Relaxed crystal structures

As4S3 (R3), relaxed in r2SCAN+rVV10:
{"group": "R3", "cell": {"a": 6.379, "c": 17.119}, "sites": [["As", "3a", 0, 0, 0.2611], ["As", "9b", 0.2359, 0.0203, 0.073], ["S", "9b", 0.3153, 0.0149, 0.1979]]}

SiAs4S4 (I-4), relaxed in r2SCAN+rVV10:
{"group": "I-4", "cell": {"a": 6.663, "c": 10.055}, "sites": [["Si", "2c", 0, 0.5, 0.25], ["As", "8g", 0.2263, 0.1069, 0.0418], ["S", "8g", 0.4016, 0.2464, -0.1322]]}

SiAs4S8 (I-4), relaxed in r2SCAN+rVV10:
{"group": "I-4", "cell": {"a": 11.08, "c": 5.524}, "sites": [["Si", "2d", 0, 0.5, 0.75], ["As", "8g", 0.1927, -0.0358, 0.159], ["S", "8g", 0.083, 0.1381, 0.2236], ["S", "8g", 0.361, 0.0555, 0.007]]}

SiAs2S4 (C2), relaxed in r2SCAN+rVV10:
{"group": "C2", "cell": {"a": 8.282, "b": 7.727, "c": 6.352, "beta": 120.96}, "sites": [["Si", "2a", 0, 0, 0], ["As", "4c", -0.0076, -0.413, 0.1974], ["S", "4c", 0.1275, -0.1515, 0.3275], ["S", "4c", -0.1941, 0.1926, -0.0239]]}

Si3As2S3 (Imm2), relaxed in r2SCAN+rVV10:
{"group": "Imm2", "cell": {"a": 3.567, "b": 17.707, "c": 5.447}, "sites": [["Si", "2a", 0, 0, 0], ["Si", "4d", 0, 0.1955, 0.0228], ["As", "4d", 0, 0.3101, 0.2431], ["S", "2b", 0, 0.5, 0.2619], ["S", "4d", 0, 0.094, 0.2451]]}

As4S3 (P63mc), relaxed in r2SCAN+rVV10:
{"group": "P6_3mc", "cell": {"a": 7.049, "c": 10.047}, "sites": [["As", "2b", "1/3", "2/3", 0.41], ["As", "6c", 0.2151, 0.7849, 0.087], ["S", "6c", 0.1734, 0.8266, 0.3005]]}

As4S3 (P21/m), relaxed in r2SCAN+rVV10:
{"group": "P2_1/m", "cell": {"a": 6.115, "b": 9.988, "c": 6.561, "beta": 111.56}, "sites": [["As", "2e", -0.0662, 0.25, -0.0389], ["As", "2e", 0.1565, 0.25, -0.4641], ["As", "4f", -0.2237, 0.1254, -0.5795], ["S", "2e", 0.2693, 0.25, -0.1017], ["S", "4f", -0.2485, 0.0792, -0.2578]]}
